Relaxed crystal structures

Nb3Sn (Pm-3n), relaxed in PBE:
{"group": "Pm-3n", "cell": {"a": 5.319}, "sites": [["Nb", "6c", 0.25, 0, 0.5], ["Sn", "2a", 0, 0, 0]]}

NbSn2 (Fddd), relaxed in PBE:
{"group": "Fddd", "origin": 2, "cell": {"a": 5.72, "b": 9.912, "c": 19.321}, "sites": [["Nb", "16g", 0.125, 0.125, 0.4979], ["Sn", "16g", 0.125, 0.125, 0.0423], ["Sn", "16f", 0.125, 0.4563, 0.125]]}

Nb6SnSb (Pm-3), relaxed in PBE:
{"group": "Pm-3", "cell": {"a": 5.308}, "sites": [["Nb", "6f", 0.2529, 0, 0.5], ["Sn", "1a", 0, 0, 0], ["Sb", "1b", 0.5, 0.5, 0.5]]}

Ti4Nb3Sn (Im-3m), relaxed in PBE:
{"group": "Im-3m", "cell": {"a": 6.573}, "sites": [["Sn", "2a", 0, 0, 0], ["Nb", "6b", 0, 0.5, 0.5], ["Ti", "8c", 0.25, 0.25, 0.25]]}

Ti4Nb3Sn (P4/mmm), relaxed in PBE:
{"group": "P4/mmm", "cell": {"a": 4.63, "c": 6.635}, "sites": [["Sn", "1a", 0, 0, 0], ["Nb", "1c", 0.5, 0.5, 0], ["Nb", "1b", 0, 0, 0.5], ["Nb", "1d", 0.5, 0.5, 0.5], ["Ti", "4i", 0, 0.5, 0.2638]]}

Nb7Sn (Im-3m), relaxed in PBE:
{"group": "Im-3m", "cell": {"a": 6.664}, "sites": [["Sn", "2a", 0, 0, 0], ["Nb", "6b", 0, 0.5, 0.5], ["Nb", "8c", 0.25, 0.25, 0.25]]}

Ti3Nb4Sn (Im-3m), relaxed in PBE:
{"group": "Im-3m", "cell": {"a": 6.612}, "sites": [["Sn", "2a", 0, 0, 0], ["Ti", "6b", 0, 0.5, 0.5], ["Nb", "8c", 0.25, 0.25, 0.25]]}

TiNb2Sn (P42/mmc), relaxed in PBE:
{"group": "P4_2/mmc", "cell": {"a": 5.273, "c": 5.345}, "sites": [["Sn", "2c", 0, 0.5, 0], ["Ti", "2e", 0, 0, 0.25], ["Nb", "4k", 0.2458, 0.5, 0.5]]}

HfNb2Sn (P42/mmc), relaxed in PBE:
{"group": "P4_2/mmc", "cell": {"a": 5.334, "c": 5.573}, "sites": [["Sn", "2c", 0, 0.5, 0], ["Hf", "2e", 0, 0, 0.25], ["Nb", "4k", 0.2402, 0.5, 0.5]]}

Ti3Nb3Sn2 (R32), relaxed in PBE:
{"group": "R32", "cell": {"a": 7.498, "c": 9.082}, "sites": [["Sn", "6c", 0, 0, 0.2566], ["Nb", "9d", 0.7546, 0, 0], ["Ti", "9e", 0.2623, 0, 0.5]]}

Nb3V3Sn2 (R32), relaxed in PBE:
{"group": "R32", "cell": {"a": 7.375, "c": 8.737}, "sites": [["Sn", "6c", 0, 0, 0.2645], ["Nb", "9d", 0.753, 0, 0], ["V", "9e", 0.2685, 0, 0.5]]}

Nb5VSn2 (P-4m2), relaxed in PBE:
{"group": "P-4m2", "cell": {"a": 5.273, "c": 5.264}, "sites": [["V", "1a", 0, 0, 0], ["Nb", "1d", 0, 0, 0.5], ["Sn", "2g", 0, 0.5, 0.7565], ["Nb", "4k", 0.2491, 0.5, 0.2537]]}

Nb5VSn2 (P-4m2), no spin, relaxed in PBE:
{"group": "P-4m2", "cell": {"a": 5.267, "c": 5.273}, "sites": [["V", "1a", 0, 0, 0], ["Nb", "1d", 0, 0, 0.5], ["Sn", "2g", 0, 0.5, 0.7573], ["Nb", "4k", 0.2473, 0.5, 0.254]]}

Ta3Nb3Sn2 (R32), relaxed in PBE:
{"group": "R32", "cell": {"a": 7.523, "c": 9.215}, "sites": [["Sn", "6c", 0, 0, 0.2478], ["Nb", "9d", 0.7482, 0, 0], ["Ta", "9e", 0.2483, 0, 0.5]]}

TaNb2Sn (P42/mmc), relaxed in PBE:
{"group": "P4_2/mmc", "cell": {"a": 5.279, "c": 5.402}, "sites": [["Sn", "2c", 0, 0.5, 0], ["Ta", "2e", 0, 0, 0.25], ["Nb", "4k", 0.242, 0.5, 0.5]]}

TaNb2Sn (Ama2), relaxed in PBE:
{"group": "Ama2", "cell": {"a": 5.268, "b": 7.562, "c": 7.557}, "sites": [["Nb", "4a", 0, 0, 0], ["Sn", "4b", 0.25, 0.252, 0.2482], ["Ta", "4b", 0.25, 0.8784, 0.3746], ["Nb", "4b", 0.25, 0.1239, 0.6205]]}

Ti3Nb3Sn2 (C2221), relaxed in PBE:
{"group": "C222_1", "cell": {"a": 7.457, "b": 7.475, "c": 10.566}, "sites": [["Ti", "4a", -0.0103, 0, 0], ["Nb", "4b", 0, 0.0071, 0.25], ["Ti", "8c", 0.3759, 0.1279, 0.1309], ["Nb", "8c", 0.6262, 0.8782, 0.1267], ["Sn", "8c", 0.2478, 0.7562, 0.1221]]}

TiNb2Sn (Ama2), relaxed in PBE:
{"group": "Ama2", "cell": {"a": 5.264, "b": 7.474, "c": 7.551}, "sites": [["Nb", "4a", 0, 0, 0], ["Sn", "4b", 0.25, 0.2423, 0.2587], ["Ti", "4b", 0.25, 0.8688, 0.3909], ["Nb", "4b", 0.25, 0.1206, 0.6337]]}

Ti5Nb7Sn4 (P2), relaxed in PBE:
{"group": "P2", "cell": {"a": 7.465, "b": 7.509, "c": 5.278, "beta": 90.22}, "sites": [["Ti", "1a", 0, -0.005, 0], ["Nb", "1b", 0, 0.0005, 0.5], ["Nb", "1c", 0.5, 0.4979, 0], ["Nb", "1d", 0.5, 0.4986, 0.5], ["Sn", "2e", 0.2412, 0.2543, 0.245], ["Sn", "2e", 0.7448, 0.7586, 0.2488], ["Ti", "2e", 0.8672, 0.3896, 0.2575], ["Ti", "2e", 0.3712, 0.885, 0.253], ["Nb", "2e", 0.1218, 0.6329, 0.2506], ["Nb", "2e", 0.6211, 0.1339, 0.2546]]}
